Relaxed structures: amorphous Ge27Te63Se10

A learned potential made each cell by melting and quenching, and DFT then relaxed it at 0 K.

A cell of the glass, with its volume free (27 Ge, 10 Se and 63 Te atoms), relaxed in r2SCAN+rVV10:
100
Lattice="15.2378 0 0 0 15.2378 0 0 0 15.2378" pbc="T T T"
Te 5.058 5.556 0.116
Se 13.099 3.114 0.309
Te 12.955 12.07 0.329
Te 3.559 13.759 0.434
Te 7.458 12.523 0.558
Ge 11.548 6.473 1.149
Te 9.461 1.312 1.41
Te 9.144 5.431 1.416
Te 10.932 8.998 1.372
Ge 15.202 3.1 1.503
Ge 3.947 3.251 1.617
Se 6.968 8.922 1.727
Se 14.754 8.774 1.852
Te 3.176 8.505 2.029
Ge 11.835 2.109 2.092
Ge 5.418 7.207 2.176
Ge 14.305 11.092 2.299
Te 5.275 12.059 2.282
Te 0.13 5.485 2.525
Ge 8.913 7.795 2.475
Te 9.23 11.913 2.615
Te 13.016 15.146 2.638
Te 5.617 1.004 2.941
Ge 12.861 5.627 3.166
Te 1.132 12.424 3.241
Te 0.162 1.177 3.296
Te 2.572 3.647 3.936
Se 11.747 3.652 3.922
Ge 6.051 13.902 4.037
Te 5.857 5.557 4.105
Se 12.713 10.879 4.073
Te 8.65 13.906 4.418
Se 9.239 7.93 4.826
Te 1.413 10.153 4.849
Ge 4.208 1.884 4.942
Se 12.847 7.122 5.058
Ge 7.047 7.356 5.544
Te 5.409 9.406 5.457
Ge 14.354 11.031 5.796
Te 2.673 15.223 5.834
Te 14.891 3.64 6.191
Se 11.254 1.223 6.255
Te 4.792 13.476 6.287
Te 8.135 2.299 6.527
Te 5.548 3.279 6.692
Ge 14.364 6.143 6.66
Te 1.51 7.267 6.748
Te 14.422 13.488 6.679
Te 7.142 11.002 6.82
Ge 12.734 2.786 7.373
Se 7.144 6.389 7.676
Te 13.56 9.536 7.781
Te 2.468 11.239 7.893
Te 12.116 12.602 8.048
Ge 11.509 15.12 8.24
Te 11.149 4.668 8.255
Ge 0.871 9.213 8.456
Te 13.792 0.973 8.949
Ge 7.65 1.587 9.01
Te 9.132 8.039 9
Te 13.31 6.097 9.104
Te 4.888 8.056 9.128
Ge 7.01 9.61 9.071
Te 5.892 15.009 9.66
Te 3.659 1.399 9.844
Te 9.684 0.278 10.143
Se 7.11 3.598 10.165
Te 1.555 4.087 10.34
Te 10.853 9.991 10.29
Te 3.003 12.042 10.524
Te 1.164 8.345 10.896
Ge 3.54 9.516 10.88
Te 7.058 11.382 10.995
Ge 11.545 2.291 11.28
Ge 5.159 2.883 11.36
Te 14.061 12.269 11.579
Ge 11.598 13.45 11.583
Te 3.715 5.051 11.748
Te 0.071 0.422 11.89
Te 14.925 3.13 12.143
Te 6.709 7.442 12.138
Ge 9.177 10.421 12.191
Te 9.973 3.644 13.012
Te 7.61 15.224 13.222
Te 12.084 0.376 13.262
Te 12.938 8.827 13.325
Te 4.827 9.248 13.288
Te 4.848 12.861 13.439
Te 10.035 12.441 13.59
Te 5.792 1.992 13.729
Te 8.782 8.289 13.693
Te 12.675 6.199 14
Ge 14.977 12.545 13.98
Ge 9.724 1.313 14.067
Te 1.046 6.625 14.053
Te 1.637 10.787 14.346
Te 0.888 14.88 14.528
Ge 15.15 8.891 14.73
Ge 3.343 7.492 14.854
Te 1.989 2.937 15.093

A cell of the glass, with its volume free (27 Ge, 10 Se and 63 Te atoms), relaxed in r2SCAN+rVV10:
100
Lattice="14.9449 0 0 0 14.9449 0 0 0 14.9449" pbc="T T T"
Te 9.36 1.428 0.277
Ge 14.436 1.887 0.49
Ge 3.102 3.819 0.585
Te 12.538 7.221 0.707
Ge 6.948 2.208 0.904
Te 0.17 12.048 0.88
Te 4.915 6.004 0.999
Te 3.411 14.746 1.035
Ge 11.569 9.523 1.355
Te 6.699 9.706 1.381
Te 10.644 3.918 1.462
Ge 7.137 4.658 1.579
Ge 4.31 10.828 1.798
Te 5.882 0.149 2.222
Te 1.422 5.406 2.291
Te 2.504 8.948 2.25
Ge 13.2 11.111 2.338
Te 12.787 1.919 2.717
Se 11.644 12.843 3.023
Se 10.15 9.107 3.252
Se 8.166 12.526 3.396
Se 4.635 3.341 3.514
Te 14.521 14.78 3.552
Te 1.881 1.326 3.686
Se 7.823 5.556 3.715
Te 4.331 12.524 3.826
Ge 9.573 3.932 3.885
Ge 10.092 11.376 4.105
Te 13.143 6.238 4.216
Te 8.345 1.638 4.306
Ge 2.855 4.712 4.403
Te 14.138 10.22 4.597
Te 5.956 9.033 4.941
Ge 6.524 11.574 4.852
Ge 6.064 2.515 5.324
Ge 11.242 4.983 5.507
Te 1.551 8.049 5.52
Ge 11.983 8.685 5.472
Te 1.198 3.15 5.783
Ge 13.481 1.564 5.865
Te 3.796 6.478 6.075
Ge 12.796 12.64 6.108
Te 4.368 0.712 6.195
Te 11.15 0.111 6.402
Te 1.662 13.659 6.448
Ge 14.663 6.221 6.514
Se 9.808 6.621 6.534
Te 10.606 11.079 6.644
Se 7.001 12.677 6.907
Te 6.683 4.408 6.982
Te 3.682 10.42 7.347
Te 12.618 3.83 7.414
Te 7.381 8.689 7.496
Te 0.006 0.312 7.985
Te 13.281 8.206 7.972
Ge 6.106 10.871 8.186
Ge 10.974 7.004 8.649
Te 5.339 0.512 8.781
Te 2.582 12.42 8.89
Ge 11.405 14.473 8.944
Te 10.109 3.152 8.95
Te 13.448 12.772 8.964
Ge 5.968 3.059 9.091
Te 2.179 5.19 9.051
Te 9.129 13.436 9.742
Te 9.29 8.754 9.868
Te 0.263 3.462 10.155
Ge 0.845 8.797 10.263
Te 4.441 4.634 10.502
Ge 10.925 5.254 10.527
Te 12.205 1.411 10.599
Te 8.301 6.088 10.699
Te 6.376 11.511 10.688
Te 3.486 8.218 10.812
Te 12.07 10.595 10.806
Te 7.909 2.976 10.86
Te 2.948 0.877 11.108
Te 3.669 10.91 11.461
Te 0.513 11.118 11.776
Te 14.548 7.006 11.956
Te 13.747 14.369 12.112
Te 5.343 0.267 12.437
Te 10.056 14.082 12.376
Ge 0.729 3.456 12.728
Te 12.165 8.43 12.98
Ge 11.898 12.093 13.085
Se 1.669 1.388 13.423
Se 2.425 5.073 13.383
Te 6.299 6.472 13.425
Te 5.517 2.779 13.683
Te 6.323 9.315 13.655
Se 13.72 3.842 14.001
Ge 14.798 10.017 14.099
Te 7.979 13.882 14.206
Te 10.041 10.174 14.277
Te 2.301 8.701 14.425
Te 12.596 0.101 14.542
Ge 0.603 6.499 14.523
Te 3.896 12.403 14.619
Te 8.769 5.677 14.74

A cell of the glass, with its volume free (27 Ge, 10 Se and 63 Te atoms), relaxed in r2SCAN+rVV10:
100
Lattice="15.0752 0 0 0 15.0752 0 0 0 15.0752" pbc="T T T"
Te 4.141 13.862 0.064
Ge 11.042 12.433 0.286
Se 11.359 1.537 0.61
Te 13.063 9.082 0.684
Te 0.903 0.996 0.799
Se 12.381 5.179 0.772
Te 1.634 11.154 0.761
Te 7.117 1.768 0.874
Ge 8.776 9.5 1.034
Ge 10.517 3.766 1.076
Ge 9.349 0.412 1.178
Se 3.495 7.008 1.468
Ge 5.427 8.32 1.869
Ge 4.154 4.768 1.985
Te 0.082 7.942 2.207
Te 9.525 7.333 2.434
Te 13.355 14.358 2.62
Te 4.581 14.5 2.634
Ge 2.537 1.151 2.84
Te 8.307 11.329 2.803
Ge 10.802 12.411 2.788
Te 4.534 10.448 3.051
Ge 7.065 7.128 3.308
Te 6.387 4.651 3.399
Te 2.442 3.683 3.619
Te 9.815 3.657 3.637
Te 9.574 14.623 3.741
Te 13.108 6.991 3.869
Te 1.107 11.359 4.278
Te 12.345 3.007 4.415
Se 12.083 11.127 4.371
Ge 13.933 12.707 4.55
Se 1.274 0.327 4.687
Ge 12.046 0.379 4.658
Ge 9.632 9.118 4.912
Te 1.909 7.134 5.152
Ge 5.373 10.203 5.555
Ge 2.332 13.423 5.558
Te 7.105 8.128 5.769
Ge 14.551 7.659 5.909
Te 6.811 12.314 6.045
Se 5.864 0.903 6.087
Te 10.795 7.028 6.378
Ge 4.764 13.844 6.578
Te 13.575 14.261 6.666
Te 0.634 3.365 6.826
Te 14.104 10.01 6.998
Ge 2.191 5.478 7.171
Te 3.387 10.229 7.224
Te 10.159 10.989 7.169
Te 4.667 4.779 7.274
Se 8.137 3.41 7.645
Se 9.505 14.851 7.559
Ge 7.512 1.105 7.791
Ge 11.819 8.974 7.837
Te 1.06 13.22 7.829
Te 13.803 6.194 7.945
Te 2.291 1.524 8.143
Te 12.599 2.176 8.467
Te 4.122 13.958 9.177
Te 1.12 6.62 9.264
Te 8.717 10.165 9.424
Ge 10.875 0.534 9.46
Te 3.899 3.35 9.523
Se 10.352 5.506 9.665
Te 4.66 11.01 9.749
Ge 8.671 3.833 9.941
Te 7.406 7.244 9.977
Te 6.464 0.462 10.139
Te 4.702 7.967 10.112
Te 7.978 12.929 10.144
Ge 14.39 14.268 10.184
Ge 14.041 3.433 10.43
Te 11.345 8.982 10.486
Te 11.846 13.87 11.139
Te 9.14 1.604 11.223
Te 6.623 4.821 11.217
Te 13.395 7.269 11.661
Te 14.858 1.263 11.921
Ge 11.355 5.706 11.878
Te 14.714 10.549 11.967
Te 0.962 12.956 11.952
Te 2.577 1.352 12.07
Te 6.303 12.059 12.136
Te 12.107 3.27 12.384
Te 1.959 8.556 12.568
Te 4.29 6.87 12.663
Te 9.624 6.735 13.492
Te 3.331 10.656 13.69
Te 6.309 0.154 13.843
Te 0.72 4.811 13.935
Te 10.368 10.221 14.148
Ge 2.148 2.703 14.317
Te 13.207 13.318 14.271
Te 8.577 4.36 14.424
Ge 14.393 10.971 14.565
Te 6.697 8.773 14.734
Se 9.132 13.68 14.731
Ge 13.691 3.359 14.783
Te 4.566 3.564 14.768

A cell of the glass, with its volume free (27 Ge, 10 Se and 63 Te atoms), relaxed in r2SCAN+rVV10:
100
Lattice="15.1091 0 0 0 15.1091 0 0 0 15.1091" pbc="T T T"
Te 12.222 2.553 0.133
Ge 2.195 7.264 0.278
Te 6.719 13.588 0.3
Te 12.815 14.955 0.357
Te 9.507 2.949 0.587
Te 11.85 10.317 0.626
Te 9.434 13.811 0.603
Se 0.442 8.884 0.96
Te 0.311 3.825 1.07
Te 2.623 0.153 1.474
Te 6.531 6.972 1.532
Te 5.904 2.781 1.588
Ge 8.863 8.075 1.628
Te 10.907 6.389 1.704
Se 3.438 11.337 1.837
Ge 1.503 10.155 2.621
Ge 1.176 1.991 2.72
Te 3.074 6.939 3.068
Ge 2.534 13.19 3.139
Ge 11.238 10.415 3.169
Te 0.008 12.283 3.234
Ge 9.639 13.768 3.222
Ge 5.415 8.216 3.654
Te 8.856 9.581 3.733
Te 6.43 0.528 3.926
Te 14.235 0.841 3.883
Te 13.179 3.385 3.931
Se 10.502 0.743 3.995
Te 13.138 8.927 4.249
Se 11.477 12.559 4.156
Te 9.11 4.045 4.289
Te 11.601 6.605 4.324
Te 2.54 3.387 4.47
Te 7.463 13.148 4.488
Te 1.776 8.739 4.808
Te 5.695 5.752 4.957
Ge 8.574 1.6 5.079
Te 3.584 12.446 5.48
Te 2.64 1.147 6.04
Te 14.664 11.155 6.034
Te 8.229 5.749 6.287
Ge 13.969 3.601 6.388
Te 14.796 6.028 6.846
Te 4.006 5.468 7.125
Se 10.042 9.836 7.218
Te 1.547 12.84 7.225
Ge 0.588 2.026 7.345
Te 6.138 2.498 7.366
Te 8.477 0.921 7.594
Se 11.935 3.111 7.605
Te 6.506 11.938 7.904
Te 10.767 13.424 8.244
Te 14.442 0.098 8.549
Ge 8.935 11.531 8.532
Ge 6.452 4.974 8.575
Se 11.502 6.732 8.639
Te 14.048 10.096 8.683
Ge 11.631 9.168 8.852
Te 1.733 3.482 9.219
Ge 13.819 6.077 9.261
Se 8.029 7.971 9.286
Te 3.557 14.716 9.39
Ge 12.943 2.006 9.46
Ge 5.442 1.443 9.741
Te 9.143 4.124 9.815
Te 3.369 9.916 10.228
Te 0.189 7.905 10.437
Ge 5.567 12.906 10.441
Te 4.114 7.31 10.545
Te 7.393 15.086 10.671
Te 14.449 3.861 10.769
Ge 9.874 6.661 10.815
Ge 11.237 13.898 10.764
Ge 8.99 10.703 10.866
Te 5.031 3.785 10.96
Ge 6.622 7.784 11.143
Se 11.099 9.553 11.149
Ge 1.765 13.623 11.242
Se 13.275 12.831 11.314
Te 11.313 1.325 11.356
Ge 7.547 3.924 11.844
Te 11.899 4.998 12.344
Te 6.841 10.112 12.309
Te 9.401 12.893 12.302
Te 0.616 0.751 12.362
Te 0.916 6.314 12.748
Te 0.114 10.372 12.75
Ge 2.746 10.46 12.758
Te 4.406 0.977 13.016
Te 7.598 6.202 13.101
Te 3.567 12.93 13.129
Ge 13.992 14.135 13.251
Te 8.415 1.798 13.394
Te 13.552 6.492 14.009
Te 2.366 2.747 14.43
Te 4.127 8.928 14.364
Te 9.388 9.667 14.725
Te 15.072 12.291 14.744
Ge 6.198 0.983 14.804
Te 4.443 4.514 15.085

A cell of the glass, with its volume free (27 Ge, 10 Se and 63 Te atoms), relaxed in r2SCAN+rVV10:
100
Lattice="15.0175 0 0 0 15.0175 0 0 0 15.0175" pbc="T T T"
Te 6.789 3.184 0.045
Te 9.214 11.988 0.108
Te 4.721 1.374 0.479
Te 2.773 7.789 0.528
Se 12.756 9.934 0.654
Te 11.852 2.425 0.768
Te 0.893 1.761 1.111
Te 7.206 13.624 1.179
Te 13.405 13.289 1.269
Te 9.482 0.916 1.381
Te 2.53 13.847 1.419
Se 9.701 8.63 1.585
Te 3.975 11.368 1.572
Ge 7.755 7.267 1.67
Ge 13.581 0.845 1.929
Te 3.385 5.331 2.076
Se 12.918 6.293 2.239
Ge 1.63 9.759 2.167
Te 8.897 5.01 2.297
Ge 14.017 8.516 2.362
Ge 10.721 6.838 2.81
Se 5.999 8.115 2.991
Ge 1.785 1.965 3.584
Te 4.255 2.729 3.584
Te 11.283 13.057 3.705
Te 8.519 12.363 3.841
Te 5.033 14.588 3.907
Te 11.315 3.299 4.243
Te 14.899 11.573 4.191
Ge 13.249 1.503 4.35
Te 2.394 8.199 4.268
Te 5.182 11.803 4.329
Te 12.868 9.599 4.619
Se 1.264 14.911 4.742
Te 0.117 3.573 4.874
Te 7.164 4.728 5.249
Ge 6.685 7.324 5.16
Te 10.815 7.204 5.424
Ge 1.255 10.03 5.727
Te 12.339 14.485 5.842
Te 8.673 8.83 5.944
Te 8.441 0.936 6.114
Ge 8.482 13.287 6.258
Te 4.741 8.487 6.479
Ge 5.494 0.222 6.592
Ge 1.307 0.69 7.003
Te 11.313 3.266 6.993
Te 2.956 11.538 7.068
Te 6.139 12.595 7.14
Te 1.694 3.257 7.244
Te 5.595 4.18 7.472
Te 10.34 11.938 7.518
Te 14.924 9.012 7.731
Te 13.115 5.146 7.994
Te 14.194 12.528 8.273
Te 14.175 0.276 8.42
Te 3.159 14.618 8.491
Ge 8.455 1.209 8.739
Ge 7.651 5.409 8.689
Te 6.201 8.754 8.933
Ge 1.853 10.26 9.064
Te 2.723 6.015 9.173
Te 11.19 6.799 9.209
Se 10.584 0.246 9.265
Se 6.617 0.006 9.64
Se 8.892 3.344 9.633
Te 8.808 11.626 9.816
Te 3.191 2.055 9.893
Ge 4.042 9.624 10.155
Te 0.357 6.241 10.587
Te 0.638 12.022 10.607
Te 12.646 2.603 10.821
Ge 10.018 13.667 10.932
Ge 5.752 1.9 11.061
Te 4.42 12.041 11.128
Te 6.445 5.182 11.162
Ge 4.074 6.28 11.393
Te 13.33 9.446 11.516
Ge 11.637 7.479 11.717
Te 14.953 3.701 11.781
Se 12.15 13.134 11.774
Te 9.178 8.362 11.927
Se 3.799 8.481 12.241
Te 10.466 4.025 12.365
Te 6.81 11.427 12.518
Te 8.835 0.282 12.655
Ge 12.545 0.367 12.832
Te 0.292 0.12 12.88
Te 4.558 0.075 12.915
Ge 8.329 6.045 12.941
Te 3.117 4.578 13.117
Ge 6.799 13.826 13.57
Te 12.047 5.788 13.706
Te 1.381 10.961 13.848
Ge 14.287 9.388 13.961
Te 0.347 7.024 14.398
Te 6.339 7.329 14.463
Ge 10.663 14.301 14.596
Ge 0.548 13.298 14.73
Ge 4.935 5.023 14.973

A cell of the glass, with its volume free (27 Ge, 10 Se and 63 Te atoms), relaxed in r2SCAN+rVV10:
100
Lattice="15.1226 0 0 0 15.1226 0 0 0 15.1226" pbc="T T T"
Ge 0.894 4.72 0.023
Te 11.763 5.059 0.209
Ge 11.008 0.134 0.353
Se 11.06 10.072 0.42
Te 3.894 11.517 0.573
Te 1.242 12.389 0.585
Te 4.951 0.327 0.745
Te 7.248 11.297 0.847
Te 8.491 2.817 0.975
Te 14.899 10.004 1.191
Ge 12.736 11.607 1.225
Ge 14.28 1.821 2.161
Te 6.99 14.475 2.285
Te 0.361 4.276 2.544
Ge 10.946 8.822 2.455
Te 9.367 6.632 2.582
Se 1.096 0.344 2.66
Te 6.705 7.529 2.756
Te 13.225 7.701 2.809
Se 3.497 8.491 2.935
Te 10.594 14.312 2.909
Te 3.547 3.645 3.118
Ge 7.372 10.08 3.127
Ge 3.842 10.863 3.118
Te 12.739 12.705 3.586
Te 10.669 2.589 3.741
Te 6.223 3.163 4.094
Te 0.04 9.996 4.076
Te 1.787 12.141 4.126
Ge 2.358 1.549 4.225
Te 9.711 10.342 4.225
Ge 6.092 0.593 4.393
Ge 13.049 1.801 4.789
Te 5.792 11.278 4.787
Se 3.914 15.045 5.093
Se 1.353 6.334 5.272
Ge 3.092 7.913 5.251
Te 10.402 6.945 5.4
Ge 10.678 4.364 5.566
Ge 2.878 4.422 5.898
Se 1.159 2.56 5.999
Te 5.297 6.805 6.093
Te 7.952 0.323 6.277
Te 13.055 3.995 6.662
Te 2.478 10.051 6.675
Te 12.171 0.029 6.797
Te 8.501 12.799 6.818
Te 11.821 10.646 7.019
Te 8.715 3.772 7.19
Te 0.317 14.082 7.465
Te 8.041 8.365 8.118
Te 11.696 6.748 8.258
Te 2.807 13.146 8.318
Ge 12.295 2.087 8.354
Ge 4.28 6.705 8.516
Te 6.448 12.067 8.527
Te 0.342 7.017 8.631
Te 5.662 1.185 8.696
Ge 10.519 9.087 8.658
Te 14.063 10.286 8.651
Te 2.23 5.034 8.889
Ge 9.288 5.683 9.118
Te 3.728 9.203 9.115
Te 10.066 2.851 9.691
Ge 14.483 14.531 9.862
Ge 6.559 14.19 10.03
Te 14.243 2.001 10.08
Te 6.001 5.577 10.134
Se 12.305 13.669 10.319
Te 3.672 1.916 10.488
Ge 2.981 14.528 10.522
Ge 7.275 7.832 10.602
Ge 12.761 11.348 10.645
Se 8.844 14.133 10.667
Te 10.357 10.388 10.908
Ge 0.535 7.683 11.151
Te 1.271 10.208 11.188
Te 13.298 4.92 11.581
Te 5.672 9.533 11.764
Te 4.907 13.411 11.879
Te 0.865 13.99 11.9
Te 9.443 7.169 12.012
Te 2.463 6.219 12.13
Te 13.396 7.63 12.436
Te 11.126 1.739 12.485
Se 6.998 1.795 12.482
Te 8.227 4.659 12.484
Ge 8.881 0.32 12.645
Te 14.169 10.787 12.772
Ge 13.878 4.187 14.004
Te 5.842 7.965 14.023
Ge 10.009 3.577 14.1
Te 2.302 2.696 14.191
Te 4.741 4.269 14.318
Te 14.409 1.666 14.422
Te 8.28 9.142 14.526
Se 9.029 14.029 14.49
Te 12.94 13.523 14.654
Ge 6.302 2.264 14.766
Te 2.073 7.013 14.779
